Relaxed crystal structures

MnF3 (P312), relaxed in r2SCAN+U:
{"group": "P312", "cell": {"a": 4.876, "c": 4.629}, "sites": [["Mn", "1a", 0, 0, 0], ["Mn", "1d", "1/3", "2/3", 0.5], ["F", "6l", 0.2985, 0.3106, 0.233]]}

MnF3 (R3), relaxed in r2SCAN+U:
{"group": "R3", "cell": {"a": 5.078, "c": 14.797}, "sites": [["Mn", "3a", 0, 0, 0], ["Mn", "3a", 0, 0, 0.1898], ["F", "9b", 0.2818, 0.0064, 0.0762], ["F", "9b", 0.2857, 0.2994, 0.9276]]}
